Relaxed surfaces of MgO2H2 (P-3m1)

Miller indices refer to the conventional cell with roughly a = 3.1 Å, c = 4.8 Å. A slab's termination, or an adsorbate's site, needn't be the most stable one. Unless it was free, the lattice is the bulk crystal's, which may come from another functional.

A (0001) slab (6 H, 3 Mg and 6 O atoms), relaxed in r2SCAN:
15
Lattice="3.1444 0 0 -1.5722 2.7231 0 0 0 27.6665" pbc="T T F"
H 1.572 0.908 7.171
O 1.572 0.908 8.126
Mg 0 0 9.154
O 0 1.815 10.192
H 0 1.815 11.152
H 1.572 0.908 11.836
O 1.572 0.908 12.796
Mg 0 0 13.833
O 0 1.815 14.87
H 0 1.815 15.83
H 1.572 0.908 16.514
O 1.572 0.908 17.474
Mg 0 0 18.513
O 0 1.815 19.541
H 0 1.815 20.496
